Relaxed point defects in BaSrHfSnO6 (F-43m)

Each is one defect in a periodic cell, named by the atoms that it adds and removes. Nearby atoms may have rearranged, and its site needn't be the most stable one. Unless it was free, the lattice is the bulk crystal's, which may come from another functional.

One interstitial K atom (Ba6Hf6KO36Sn6Sr6, charge -2, atomic moments summing to 0.9 μB), loosely relaxed in r2SCAN:
61
Lattice="8.2417 4.1208 -4.1208 4.1208 -8.2417 -4.1208 -4.1208 -4.1208 -8.2417" pbc="T T T"
Sn 6.145 -6.238 -14.374
O 5.993 -8.272 -14.296
O 8.18 -6.313 -14.117
Sr 4.229 -4.146 -12.494
Ba 4.004 -8.311 -12.386
O 5.988 -6.047 -12.332
O 6.026 -2.311 -12.311
Ba 8.147 -4.144 -12.165
O 1.685 -9.878 -12.001
Sr 0.118 -8.231 -11.254
O 6.207 -8.295 -10.665
O 2.568 -4.076 -10.663
O 10.154 -4.147 -10.433
Hf 2.123 -2.089 -10.354
Hf 6.199 -6.283 -10.281
O 8.246 -6.263 -10.346
O 0.229 -2.644 -10.319
Sn 6.182 -1.995 -10.283
Hf 2.123 -10.383 -10.167
Sn 2.149 -6.18 -10.249
O 8.212 -2.163 -10.192
O 4.159 -1.817 -10.207
O -0.1 -6.128 -10.095
O 6.18 -4.155 -10.14
O 4.195 -6.396 -10.038
O 2.051 -8.331 -9.729
Ba 4.112 -4.108 -8.478
Sr 8.394 -4.08 -8.364
O 6.137 -1.381 -8.351
O 6.314 -6.753 -8.34
Sr 0.041 -4.138 -8.269
O 1.987 -2.311 -8.291
Sr 4.171 -8.279 -8.238
O 1.873 -5.842 -8.224
Sr 4.054 0.006 -8.236
O 6.167 1.71 -8.148
O 6.386 -3.756 -7.164
O -1.851 -4.1 -6.576
O 3.966 -6.524 -6.523
Hf 6.238 -1.979 -6.38
O 4.128 -1.919 -6.45
Sn 6.407 -6.286 -6.324
Hf 2.053 -6.2 -6.24
Sn 2.09 -2.064 -6.24
O 8.266 -1.944 -6.234
O 10.281 -0.016 -6.183
Sn 6.184 2.042 -6.154
O 2.011 -4.118 -6.095
O 0.028 -1.992 -6.148
O 6.343 0.042 -5.839
K 4.495 -4.303 -5.589
O 5.988 -2.56 -4.419
Ba 4.171 -8.122 -4.133
O 2.163 -6.247 -4.1
Ba 0.131 -4.089 -4.127
O 2.114 -1.94 -4.12
Ba 4.278 -0.196 -4.148
O 6.154 2.344 -4.131
O -0.016 -1.978 -2.096
Hf 2.013 -2.013 -1.998
O 2.071 -0.071 -1.734

One interstitial K atom (Ba6Hf6KO36Sn6Sr6, charge -3), loosely relaxed in r2SCAN:
61
Lattice="8.2417 4.1208 -4.1208 4.1208 -8.2417 -4.1208 -4.1208 -4.1208 -8.2417" pbc="T T T"
O 6.196 -8.201 -14.559
Sn 6.181 -6.165 -14.458
Sr 4.1 -4.051 -12.549
O 2.02 -9.993 -12.356
Ba 3.983 -8.143 -12.432
O 6.396 -6.264 -12.379
O 5.794 -2.338 -12.25
Ba 8.225 -4.235 -12.214
Sr 0.321 -7.993 -11.204
O 4.326 -5.481 -10.635
O 6.071 -0.095 -10.477
O -0.01 -10.319 -10.385
Hf 2.122 -10.431 -10.281
O -2.049 -8.223 -10.278
O 5.45 -8.054 -10.307
Hf 6.169 -6.203 -10.301
Sn 2.297 -6.08 -10.277
O 10.072 -4.231 -10.295
Sn 6.248 -2.112 -10.301
Hf 2.028 -2.029 -10.315
O 8.213 -6.51 -10.23
O 1.882 -4.019 -10.079
O 4.102 -2.083 -10.138
O 6.546 -4.154 -10.049
O 2.136 -8.544 -9.772
O -0.121 -6.152 -9.781
Sr 4.052 0.075 -8.503
Ba 4.162 -4.12 -8.434
O 6.898 -2.003 -8.401
O 1.686 -1.809 -8.372
O 2.546 -6.331 -8.25
O 10.182 -2.045 -8.318
Sr 4.141 -8.321 -8.189
O 5.996 -6.442 -8.248
Sr 0.098 -4.069 -8.223
Sr 8.301 -4.127 -8.216
Ba 12.3 -4.108 -8.246
O 6.049 1.643 -8.213
O 4.49 -1.839 -7.245
O 0.018 -6.155 -6.664
O 1.87 -4.287 -6.561
O 6.276 -4.141 -6.594
O 8.202 -6.09 -6.433
Hf 6.228 -2.01 -6.416
Hf 2.024 -6.247 -6.312
Sn 2.067 -1.838 -6.297
Sn 6.172 -6.175 -6.205
O -0.04 -2.286 -6.167
Sn 6.141 1.955 -6.183
O 4.122 -6.423 -6.121
O 8.304 -2.031 -5.975
O 6.428 -0.035 -6.01
K 3.966 -3.99 -5.49
O 5.49 -2.315 -4.609
Ba 0.208 -4.018 -4.163
Ba 4.124 -0.106 -4.062
O 6.261 2.001 -4.126
O 2.033 -1.87 -3.819
O -0.066 -1.914 -2.096
Hf 2.032 -1.959 -1.871
O 2.187 0.059 -1.685

One O vacancy (Ba6Hf6O35Sn6Sr6), loosely relaxed in r2SCAN:
59
Lattice="8.2417 4.1208 -4.1208 4.1208 -8.2417 -4.1208 -4.1208 -4.1208 -8.2417" pbc="T T T"
O 6.043 -8.307 -14.452
Sn 6.453 -6.183 -14.425
Sr 4.259 -4.213 -12.451
Ba 4.208 -8.209 -12.393
O 2.068 -6.236 -12.36
O 10.109 -6.238 -12.407
O 6.058 -2.092 -12.373
O 1.864 -10.224 -12.326
O 6.052 -6.1 -12.299
Ba 8.212 -4.088 -12.329
Hf 2.151 -10.299 -10.301
O 1.859 -8.276 -10.313
Sn 2.065 -6.212 -10.302
Hf 6.196 -6.181 -10.278
O 8.23 -6.212 -10.297
O -0.019 -6.117 -10.273
O 2.09 -4.156 -10.315
O 6.151 -4.109 -10.269
O 10.223 -4.108 -10.346
Hf 2.076 -2.085 -10.301
Sn 6.158 -2.035 -10.315
O 6.026 0.046 -10.315
O 4.11 -6.323 -10.197
O -0.011 -2.176 -10.182
O 4.109 -2.029 -10.229
O 2.023 -6.153 -8.258
Sr 0.105 -4.196 -8.343
O 10.147 -2.136 -8.305
Sr 4.222 -8.14 -8.157
O 6.177 -6.242 -8.205
Ba 4.149 -4.128 -8.249
O 2.065 -2.107 -8.225
O 6.222 -2.011 -8.248
Sr 8.373 -4.05 -8.14
Sr 4.223 -0.095 -8.148
O -0.042 -6.056 -6.321
Hf 2.045 -6.163 -6.193
O 4.101 -6.195 -6.227
O 6.22 -4.125 -6.193
Sn 2.1 -2.057 -6.182
O 4.175 -2.071 -6.187
Hf 6.28 -2.056 -6.187
O 8.306 -2.054 -6.168
O -0.014 -2.04 -6.171
O 2.112 -0.014 -6.218
O 6.215 0.006 -6.178
O 10.176 0.064 -6.171
Sn 6.157 2.073 -6.207
Sn 6.185 -6.181 -6.148
O 2.093 -4.103 -6.144
Sr 4.242 -4.019 -4.22
Ba 8.217 4.091 -4.154
Ba 0.06 -4.149 -4.095
O 2.09 -2.017 -4.136
Ba 4.153 0.011 -4.118
O 6.158 2.085 -4.133
O -0.042 -1.939 -2.195
Hf 2.047 -2.046 -2.076
O 2.02 0.016 -2.013

One O vacancy (Ba6Hf6O35Sn6Sr6, charge +2), loosely relaxed in HSE06:
59
Lattice="8.2417 4.1208 -4.1208 4.1208 -8.2417 -4.1208 -4.1208 -4.1208 -8.2417" pbc="T T T"
O 4.109 -10.248 -14.379
O 6.377 -8.174 -14.383
Sn 6.042 -6.175 -14.426
Ba 4.119 -8.228 -12.374
O 6.38 -6.201 -12.427
O 10.102 -6.222 -12.415
O 6.166 -2.08 -12.363
O 1.871 -10.259 -12.31
Sr 3.998 -4.021 -12.25
O -1.834 -8.302 -10.353
O 4.11 -6.224 -10.362
Hf 2.237 -10.302 -10.3
O 1.88 -8.291 -10.317
Sn 2.047 -6.203 -10.31
Hf 6.189 -6.188 -10.321
O 0.001 -6.087 -10.252
O 2.059 -4.111 -10.307
O 6.178 -4.124 -10.295
O 4.11 -2.133 -10.334
Hf 2.067 -2.04 -10.293
Sn 6.16 -2.043 -10.302
O 8.236 -2.024 -10.261
O 6.004 0.05 -10.292
O 8.231 -6.134 -10.216
Sr 0.12 -4.221 -8.358
Sr 8.122 -4.231 -8.339
Ba 4.121 -4.132 -8.257
Ba 0.004 -8.172 -8.17
O 2.054 -6.164 -8.242
O 6.169 -6.196 -8.25
O 2.05 -2.059 -8.233
O 6.158 -2.035 -8.248
Ba 8.236 -0.01 -8.234
Sr 4.239 -8.123 -8.139
Sr 4.13 -0.094 -8.149
O 4.121 -6.22 -6.266
O 2.064 -8.243 -6.191
Hf 2.081 -6.175 -6.169
Sn 6.167 -6.172 -6.158
O 2.067 -4.116 -6.16
O 6.165 -4.12 -6.184
O 0.017 -2.059 -6.172
Sn 2.089 -2.061 -6.179
O 4.119 -2.06 -6.188
Hf 6.152 -2.055 -6.185
O 8.208 -2.042 -6.173
O 2.062 -0.007 -6.202
O 6.15 0.007 -6.185
O 8.235 2.009 -6.226
Sn 6.159 2.059 -6.2
Sr 4.13 -4.025 -4.218
O 2.255 -6.163 -4.064
O 2.069 -2.06 -4.125
O 6.148 -2.081 -4.119
Ba 4.12 0.017 -4.109
O 6.18 2.073 -4.116
Hf 2.081 -2.073 -2.066
O 2.052 0.001 -2.056
Ba 0.003 -0.074 -0.07

One O vacancy (Ba6Hf6O35Sn6Sr6, charge +1, atomic moments summing to 0.6 μB), relaxed in HSE06:
59
Lattice="8.2417 4.1208 -4.1208 4.1208 -8.2417 -4.1208 -4.1208 -4.1208 -8.2417" pbc="T T T"
Sn 6.189 -6.181 -14.43
O 6.182 -8.254 -14.238
Ba 4.154 -8.221 -12.384
O 6.195 -5.984 -12.352
O 6 -2.261 -12.376
O 1.969 -10.126 -12.319
Sr 4.111 -4.146 -12.348
Ba 8.218 -4.088 -12.326
O 2.203 -4.134 -10.486
Hf 2.202 -10.286 -10.29
O 4.112 -6.319 -10.331
Sn 2.053 -6.199 -10.303
Hf 6.187 -6.186 -10.298
Hf 2.068 -2.077 -10.295
Sn 6.164 -2.052 -10.313
O 1.871 -8.275 -10.183
O 8.237 -6.055 -10.164
O -0.006 -6.025 -10.184
O 4.119 -1.968 -10.167
O 6.145 -4.117 -10.143
O 2.091 -6.03 -8.251
Sr 0.044 -4.193 -8.305
Sr 8.222 -4.17 -8.261
O 10.13 -2.303 -8.262
O 5.899 1.862 -8.297
Sr 4.189 -8.183 -8.164
O 6.073 -6.365 -8.224
Ba 4.13 -4.138 -8.249
O 1.923 -2.276 -8.219
O 6.248 -1.91 -8.248
Sr 4.158 -0.127 -8.181
Ba 8.268 -0.03 -8.223
O 2.166 -8.242 -6.397
O -2.041 -4.083 -6.372
O 2.218 -0.006 -6.396
O -0.023 -6.166 -6.314
O 6.319 -4.121 -6.346
O 4.149 -2.133 -6.253
Hf 2.055 -6.176 -6.189
Sn 6.177 -6.176 -6.159
Sn 2.096 -2.056 -6.183
Hf 6.214 -2.058 -6.186
Sn 6.16 2.064 -6.208
O 4.112 -6.089 -6.105
O 8.268 -1.931 -6.066
O 6.138 0.008 -6.068
O 2.042 -4.109 -5.994
O 0.008 -1.92 -6.043
Sr 4.152 -4.039 -4.218
Ba 8.223 4.081 -4.155
O 6.076 -2.233 -4.12
O 2.116 -1.868 -4.137
Ba 4.141 0.022 -4.114
O 6.222 2.199 -4.122
O 2.245 -4.107 -2.313
O -0.02 -2.099 -2.2
Hf 2.063 -2.055 -2.077
O 4.115 1.991 -2.07
O 2.002 0.009 -1.898

One O vacancy (Ba6Hf6O35Sn6Sr6), relaxed in HSE06:
59
Lattice="8.2417 4.1208 -4.1208 4.1208 -8.2417 -4.1208 -4.1208 -4.1208 -8.2417" pbc="T T T"
O 6.051 -8.307 -14.443
Sn 6.44 -6.184 -14.425
Sr 4.259 -4.209 -12.45
Ba 4.209 -8.204 -12.397
O 2.066 -6.237 -12.357
O 10.115 -6.238 -12.406
O 6.059 -2.093 -12.37
O 1.874 -10.226 -12.327
O 6.061 -6.101 -12.299
Ba 8.212 -4.084 -12.326
O 10.226 -4.111 -10.351
Hf 2.157 -10.298 -10.301
O 1.866 -8.275 -10.305
Sn 2.063 -6.211 -10.302
Hf 6.194 -6.18 -10.278
O 8.232 -6.209 -10.294
O -0.02 -6.12 -10.275
O 2.092 -4.158 -10.324
O 6.155 -4.107 -10.264
Hf 2.074 -2.086 -10.302
Sn 6.158 -2.037 -10.313
O 6.036 0.044 -10.322
O 4.106 -6.318 -10.201
O -0.016 -2.172 -10.191
O 4.11 -2.029 -10.23
O 2.023 -6.15 -8.261
Sr 0.104 -4.192 -8.343
Ba 4.148 -4.126 -8.251
O 10.153 -2.135 -8.306
Sr 4.22 -8.14 -8.159
O 6.176 -6.238 -8.204
O 2.058 -2.112 -8.224
O 6.222 -2.012 -8.248
Ba 8.305 -0.033 -8.209
Sr 8.374 -4.054 -8.143
Sr 4.223 -0.101 -8.145
O -0.046 -6.061 -6.318
Hf 2.043 -6.165 -6.194
O 4.101 -6.19 -6.22
Sn 6.182 -6.182 -6.15
O 6.218 -4.128 -6.196
Sn 2.101 -2.056 -6.183
O 4.169 -2.071 -6.187
Hf 6.274 -2.057 -6.186
O 8.301 -2.054 -6.166
O -0.012 -2.039 -6.169
O 2.109 -0.015 -6.221
O 6.213 0.007 -6.173
O 10.186 0.064 -6.18
Sn 6.158 2.073 -6.205
O 2.089 -4.101 -6.144
Sr 4.237 -4.018 -4.22
Ba 8.215 4.088 -4.157
O 2.086 -2.012 -4.139
Ba 4.152 0.012 -4.118
O 6.162 2.083 -4.133
O -0.045 -1.944 -2.191
Hf 2.044 -2.044 -2.076
O 2.019 0.019 -2.011

Na in place of one Sr atom (Ba6Hf6NaO36Sn6Sr5, charge -1), loosely relaxed in r2SCAN:
60
Lattice="8.2417 4.1208 -4.1208 4.1208 -8.2417 -4.1208 -4.1208 -4.1208 -8.2417" pbc="T T T"
O 6.043 -8.244 -14.535
Sn 6.183 -6.182 -14.424
O 2.261 -10.435 -12.362
O 6.385 -6.307 -12.37
O 10.105 -6.194 -12.365
Sr 4.144 -4.116 -12.352
O 6.023 -2.028 -12.368
Ba 4.12 -8.245 -12.344
O 0.004 -10.361 -10.465
O 1.893 -8.244 -10.453
O 4.124 -6.182 -10.506
O 6.064 -4.117 -10.424
Hf 2.079 -10.291 -10.287
O -1.962 -8.242 -10.252
Sn 2.07 -6.197 -10.294
Hf 6.169 -6.197 -10.29
Hf 2.059 -2.067 -10.299
Sn 6.185 -2.062 -10.302
O 2.14 -4.124 -10.249
O 10.338 -4.128 -10.193
O -0.002 -6.032 -10.105
O 8.242 -6.047 -10.112
O 4.122 -1.917 -10.1
Na 4.149 -8.322 -8.166
Ba 0.008 -8.246 -8.24
O 2.231 -6.292 -8.243
O 6.084 -6.098 -8.249
Sr 0.011 -4.13 -8.221
Ba 4.123 -4.14 -8.24
Sr 8.25 -4.142 -8.243
O 6.388 -2.196 -8.244
O 1.896 -2.043 -8.245
O 10.142 -2.022 -8.244
Sr 4.125 0.013 -8.212
O 0.004 -6.221 -6.344
O 1.934 -4.124 -6.296
O 4.123 -2.123 -6.348
O 6.04 -0.009 -6.294
Hf 2.076 -6.201 -6.197
Sn 6.171 -6.191 -6.185
Sn 2.052 -2.058 -6.17
Hf 6.179 -2.067 -6.176
O 2.193 -0.001 -6.186
Sn 6.186 2.058 -6.188
O -1.97 -4.123 -6.137
O 6.271 -4.124 -6.118
O 4.121 -6.008 -5.96
O 0.001 -1.926 -5.995
O 8.241 -1.905 -5.974
Ba 4.125 -8.234 -4.125
Ba 0.009 -4.117 -4.124
Sr 4.124 -4.129 -4.096
O 2.284 -2.213 -4.124
O 6.012 -2.029 -4.125
Ba 4.108 -0.004 -4.118
O 6.371 1.923 -4.118
O -0.002 -2.162 -2.175
O 1.948 0.001 -2.154
O 4.125 2.007 -2.211
Hf 2.049 -2.048 -2.073

Na in place of one Sr atom (Ba6Hf6NaO36Sn6Sr5, charge +1), loosely relaxed in r2SCAN:
60
Lattice="8.2417 4.1208 -4.1208 4.1208 -8.2417 -4.1208 -4.1208 -4.1208 -8.2417" pbc="T T T"
Ba 8.215 -8.235 -16.419
O 6.003 -8.271 -14.57
Sn 6.19 -6.211 -14.403
O 6.245 -4.138 -14.267
O 2.223 -10.579 -12.404
O 10.14 -6.106 -12.353
Ba 4.166 -8.235 -12.319
O 6.391 -6.358 -12.342
Sr 4.099 -4.191 -12.256
Ba 8.28 -4.132 -12.313
O 1.903 -8.233 -10.497
O 4.138 -6.212 -10.459
O 0.001 -10.333 -10.442
O 6.092 -4.114 -10.436
Hf 2.078 -10.299 -10.267
Sn 2.08 -6.177 -10.295
Hf 6.18 -6.204 -10.279
Hf 2.071 -2.085 -10.295
Sn 6.197 -2.043 -10.308
O 2.212 -4.124 -10.221
O 8.226 -6.074 -10.102
O 0.007 -5.887 -10.099
O 10.239 -4.108 -10.09
O 4.125 -1.934 -10.124
O 6.196 0.01 -10.149
Na 4.07 -8.047 -8.563
O -2.159 -6.04 -8.274
Sr 8.311 -4.023 -8.293
O 2.218 -6.314 -8.242
O 6.081 -6.178 -8.177
Ba 4.143 -4.095 -8.241
O 6.419 -2.211 -8.239
O 1.947 -2.009 -8.242
O 10.184 -1.965 -8.23
Sr 4.145 -0.009 -8.242
Sr 0.129 -4.072 -8.13
O 4.174 -2.004 -6.379
O 0.028 -6.154 -6.319
O 2.05 -4.118 -6.299
O 6.208 0.069 -6.305
Hf 2.112 -6.192 -6.199
Sn 6.197 -6.04 -6.161
Sn 2.098 -2.049 -6.152
Hf 6.226 -2.002 -6.18
Sn 6.129 2.114 -6.177
O 0.016 -2.026 -6.077
O 2.138 -0.005 -6.099
O 4.172 -6.055 -5.961
O 6.266 -4.058 -6.025
O 8.274 -1.923 -5.973
Ba 0.032 -4.115 -4.164
Ba 4.159 0.002 -4.172
Sr 4.162 -4.185 -4.147
O 2.401 -2.299 -4.104
O 6.067 -1.934 -4.119
O 6.384 1.892 -4.129
O 0.761 -0.679 -2.452
O 0.052 -2.004 -2.238
Hf 2.2 -2.193 -2.055
O 4.08 1.825 -2.141

La in place of one Sr atom (Ba6Hf6LaO36Sn6Sr5, charge +1), relaxed in r2SCAN:
60
Lattice="8.2417 4.1208 -4.1208 4.1208 -8.2417 -4.1208 -4.1208 -4.1208 -8.2417" pbc="T T T"
Sn 6.178 -6.182 -14.429
O 6.352 -8.237 -14.344
O 4.124 -10.212 -14.25
O 8.253 -6.071 -14.236
O 1.811 -10.192 -12.371
Ba 4.124 -8.242 -12.385
O 2.29 -6.159 -12.358
O 5.936 -6.083 -12.361
Sr 4.107 -4.121 -12.421
Ba 8.23 -4.118 -12.366
O -0.002 -6.395 -10.567
O 8.242 -6.405 -10.58
O 4.12 -2.251 -10.545
Hf 2.057 -10.32 -10.324
Sn 2.055 -6.176 -10.31
Hf 6.189 -6.174 -10.316
O 1.92 -4.118 -10.299
O 10.174 -4.122 -10.347
Hf 2.059 -2.057 -10.315
Sn 6.174 -2.065 -10.304
O 6.018 0.003 -10.269
O 2.305 -8.242 -10.157
O 5.943 -8.244 -10.237
O 6.338 -4.127 -10.221
O 8.242 -1.978 -10.128
O 4.124 -6.153 -10.034
La 4.11 -8.254 -8.31
Sr -0.002 -4.135 -8.297
Ba 4.119 -4.11 -8.251
Sr 8.222 -4.129 -8.255
Sr 4.109 -0.052 -8.302
O -1.853 -6.15 -8.245
O 6.398 -6.179 -8.249
O 1.827 -6.087 -8.247
O 2.278 -2.015 -8.244
O 5.961 -1.975 -8.241
Ba 8.235 -0.013 -8.246
O 4.121 -6.467 -6.522
O -0.003 -2.28 -6.447
O 8.239 -2.26 -6.426
Hf 2.039 -6.184 -6.187
Sn 6.183 -6.184 -6.193
O 6.01 -4.126 -6.185
Sn 2.053 -2.068 -6.194
Hf 6.176 -2.063 -6.186
O 10.151 0.006 -6.202
Sn 6.176 2.057 -6.192
O 2.258 -4.125 -6.075
O 6.361 0.005 -6.112
O 4.114 -1.95 -5.991
O 8.247 2.181 -6.016
Sr 4.106 -4.141 -4.155
O 2.287 -6.172 -4.133
O -1.751 -1.959 -4.132
O 1.742 -1.891 -4.127
Ba 4.132 0.006 -4.126
O 5.957 2.166 -4.132
Ba 8.234 4.112 -4.121
Hf 2.059 -2.062 -2.056
O 2.228 0.001 -1.99

La in place of one Sr atom (Ba6Hf6LaO36Sn6Sr5, charge -1), loosely relaxed in r2SCAN:
60
Lattice="8.2417 4.1208 -4.1208 4.1208 -8.2417 -4.1208 -4.1208 -4.1208 -8.2417" pbc="T T T"
Ba 8.246 -8.21 -16.439
O 6.316 -8.232 -14.551
Sn 6.193 -6.166 -14.467
O 4.101 -10.131 -14.258
O 8.24 -6.074 -14.262
O 1.798 -10.284 -12.354
Ba 4.162 -8.258 -12.362
O 5.999 -6.205 -12.388
O 2.275 -6.032 -12.379
Sr 4.136 -4.121 -12.388
Ba 8.207 -4.169 -12.349
O -0.039 -6.374 -10.597
O 8.252 -6.435 -10.555
O 4.114 -2.244 -10.509
O 2.193 -8.255 -10.429
O 6.268 -4.148 -10.375
Hf 2.077 -10.329 -10.3
Sn 2.022 -6.177 -10.336
Hf 6.195 -6.194 -10.333
Hf 2.047 -2.055 -10.296
Sn 6.204 -2.086 -10.292
O 5.855 -8.182 -10.141
O 4.098 -6.074 -10.134
O 10.146 -4.207 -10.126
O 1.846 -4.135 -10.123
O 8.26 -2.139 -10.081
O 6.026 -0.014 -10.141
La 4.065 -8.168 -8.416
O 1.968 -6.579 -8.316
Sr 8.259 -4.157 -8.273
Ba 4.125 -4.094 -8.263
Sr 0.002 -4.044 -8.252
O 6.105 -2.16 -8.27
O 2.246 -1.86 -8.28
Sr 4.116 -0.08 -8.27
O 2.352 -10.094 -8.226
O 6.386 -6.064 -8.244
O -1.763 -6.049 -8.171
O 1.953 -4.387 -6.765
O 4.136 -6.475 -6.508
O 8.306 -2.281 -6.468
O -0.073 -2.226 -6.462
O 4.35 -1.524 -6.306
O 6.583 0.021 -6.254
Hf 2.046 -6.253 -6.235
Sn 6.169 -6.161 -6.173
Hf 6.237 -2.024 -6.218
Sn 2.171 -2.19 -6.095
O 10.163 0.028 -6.117
Sn 6.225 2.017 -6.138
O 5.906 -4.096 -6.045
O 8.236 2.09 -5.628
O 2.36 -5.956 -4.189
Ba 0.088 -4.099 -4.192
Ba 4.054 -0.029 -4.124
O 5.883 1.955 -4.095
Sr 4.234 -4.196 -4.006
O 1.333 -1.653 -3.785
Hf 2.004 -2 -1.972
O 2.301 0.052 -1.897

La in place of one Sr atom (Ba6Hf6LaO36Sn6Sr5, atomic moments summing to 1 μB), relaxed in r2SCAN:
60
Lattice="8.2417 4.1208 -4.1208 4.1208 -8.2417 -4.1208 -4.1208 -4.1208 -8.2417" pbc="T T T"
O 6.351 -8.241 -14.39
Sn 6.18 -6.183 -14.438
O 4.123 -10.207 -14.217
O 8.227 -6.063 -14.211
O 1.725 -10.182 -12.376
Ba 4.139 -8.252 -12.381
O 2.348 -6.132 -12.358
O 5.931 -6.089 -12.362
Sr 4.112 -4.119 -12.432
O -0.005 -6.401 -10.588
O 8.235 -6.436 -10.598
O 4.122 -2.288 -10.597
Hf 2.035 -10.321 -10.335
Sn 2.055 -6.171 -10.324
Hf 6.188 -6.147 -10.318
O 10.129 -4.157 -10.306
O 1.872 -4.121 -10.279
Hf 2.061 -2.062 -10.333
Sn 6.175 -2.055 -10.301
O 2.312 -8.238 -10.2
O 5.839 -8.15 -10.173
O 6.378 -4.103 -10.23
O 5.929 -0.001 -10.216
O 8.251 -1.943 -10.122
O 4.114 -6.063 -10.043
La 4.123 -8.223 -8.35
O 1.83 -6.143 -8.258
Sr 0.013 -4.156 -8.324
Sr 8.245 -4.126 -8.266
O 2.365 -1.966 -8.324
Sr 4.111 -0.055 -8.311
Ba -0.01 -8.237 -8.25
O -1.809 -6.122 -8.217
O 6.426 -6.128 -8.239
Ba 4.124 -4.097 -8.235
O 5.968 -1.998 -8.243
O -0.119 -2.361 -6.561
O 4.136 -6.532 -6.543
O 8.263 -2.27 -6.444
Hf 2.048 -6.216 -6.19
Sn 6.185 -6.185 -6.182
O 6.014 -4.129 -6.157
Sn 2.055 -2.086 -6.206
Hf 6.201 -2.062 -6.188
O 10.146 0.01 -6.197
Sn 6.179 2.041 -6.192
O 2.386 -4.241 -6.089
O 6.392 0 -6.148
O 4.209 -1.931 -5.948
O 8.234 2.123 -5.882
Sr 4.112 -4.133 -4.184
O 2.293 -6.194 -4.136
Ba 0.016 -4.109 -4.147
O -1.732 -1.941 -4.133
Ba 4.104 0 -4.131
O 5.904 2.131 -4.144
Ba 8.231 4.111 -4.116
O 1.619 -1.791 -3.995
Hf 2.045 -2.051 -2.028
O 2.269 0.012 -1.928

La in place of one Sr atom (Ba6Hf6LaO36Sn6Sr5, charge -2, atomic moments summing to 1 μB), loosely relaxed in r2SCAN:
60
Lattice="8.2417 4.1208 -4.1208 4.1208 -8.2417 -4.1208 -4.1208 -4.1208 -8.2417" pbc="T T T"
O 6.257 -8.309 -14.381
Sn 6.187 -6.156 -14.396
O 2.397 -10.298 -12.362
O 5.714 -2.251 -12.367
Ba 4.122 -8.172 -12.339
Sr 3.934 -4.111 -12.341
O 6.654 -6.377 -12.23
O 0.182 -9.979 -10.65
O 4.221 -5.927 -10.686
O 2.037 -4.113 -10.354
Sn 6.173 -2.089 -10.361
O 6.011 -0.062 -10.379
Hf 2.132 -10.371 -10.277
Sn 1.943 -6.289 -10.317
Hf 6.177 -6.178 -10.3
Hf 2.033 -2.088 -10.314
O 5.922 -8.255 -10.159
O 6.38 -4.119 -10.24
O 4.101 -2.119 -10.083
O 2.836 -8.575 -9.902
O 8.234 -6.154 -9.9
O -0.277 -5.773 -9.826
Sr 4.124 -0.083 -8.374
Ba 0.014 -8.231 -8.325
Ba 4.098 -4.118 -8.291
O 9.922 -2.258 -8.297
O 1.801 -2.109 -8.257
O 6.417 -2.061 -8.313
O 5.832 -6.255 -8.208
Sr 8.193 -4.151 -8.233
Ba 12.291 -4.087 -8.199
Sr 0.011 -3.988 -8.209
Ba 8.245 -0.052 -8.182
O 5.833 1.827 -8.237
La 4.153 -8.151 -8.132
O 2.584 -6.285 -8.111
O 0.003 -6.007 -6.565
O 4.05 -1.874 -6.579
O 8.206 -6.129 -6.441
O 2.014 -8.248 -6.29
O 6.187 -4.105 -6.327
Hf 2.042 -6.158 -6.17
Sn 2.038 -2.068 -6.188
Hf 6.126 -2.039 -6.237
Sn 6.112 2.051 -6.195
Sn 6.146 -6.133 -6.14
O 2.257 -4.131 -6.109
O 0.065 -2.541 -6.081
O 6.209 0.013 -6.122
O 8.133 -1.969 -5.85
O 4.109 -6.106 -5.774
O 5.663 -2.16 -4.332
Sr 4.002 -4.074 -4.148
O 2.241 -2.01 -4.124
Ba 4.082 -0.023 -4.075
O 6.408 2.055 -4.131
O -0.099 -1.914 -2.395
O 2.108 -3.992 -2.241
O 1.821 0.08 -2.089
Hf 1.98 -2.004 -2.017

La in place of one Sr atom (Ba6Hf6LaO36Sn6Sr5, charge -3), loosely relaxed in r2SCAN:
60
Lattice="8.2417 4.1208 -4.1208 4.1208 -8.2417 -4.1208 -4.1208 -4.1208 -8.2417" pbc="T T T"
O 6.025 -8.196 -14.595
Sn 6.154 -6.136 -14.433
O 8.236 -6.262 -14.254
O 1.766 -10.248 -12.423
O 6.08 -6.285 -12.375
O 2.266 -5.957 -12.399
Ba -0.013 -12.308 -12.327
Ba 4.205 -8.26 -12.337
Sr 4.115 -4.252 -12.287
O 1.964 -8.189 -10.658
O -0.019 -6.115 -10.546
O 5.964 -4.079 -10.55
Hf 2.119 -10.256 -10.367
Sn 2.028 -6.171 -10.369
O 8.174 -5.98 -10.399
O 4.127 -1.94 -10.432
Hf 6.19 -6.132 -10.317
Hf 2.053 -2.057 -10.313
Sn 6.219 -2.057 -10.31
O -1.88 -8.198 -10.231
O 4.066 -6.185 -10.17
O 2.107 -4.112 -10.169
O 8.277 -2.349 -10.058
O 6.177 0.037 -10.084
O 5.9 -8.081 -10.019
O 0.033 -2.307 -10.007
O 2.407 -9.693 -8.501
Sr 4.105 -0.029 -8.419
O 1.97 -6.416 -8.299
O 6.328 -6.015 -8.253
Sr 8.322 -4.227 -8.326
Sr 0.11 -4.068 -8.272
Ba 4.108 -4.129 -8.302
O 6.116 -2.241 -8.29
O 2.328 -1.822 -8.279
Ba 0.049 -8.275 -8.226
La 4.201 -8.131 -8.239
O -1.545 -5.881 -8.137
O -0.035 -2.141 -6.576
O 4.142 -6.19 -6.455
O 1.779 -4.287 -6.495
O 5.156 -0.504 -6.381
O 6.875 -4.19 -6.28
Hf 2.072 -6.236 -6.21
Sn 6.235 -6.104 -6.186
Hf 6.143 -2.199 -6.202
O 8.252 -1.715 -6.242
Sn 6.302 1.907 -6.18
O 2.245 -8.281 -6.052
Sn 2.2 -2.136 -6.124
O 4.495 -3.203 -5.95
O 8.471 1.91 -5.25
Ba -0.004 -4.122 -4.189
Ba 4.045 0.003 -4.15
O 2.25 -5.996 -4.141
O 5.864 2.004 -4.047
Sr 4.084 -4.209 -3.902
O 1.214 -1.891 -3.74
O 1.927 0.074 -2.126
Hf 2.013 -2.013 -1.914
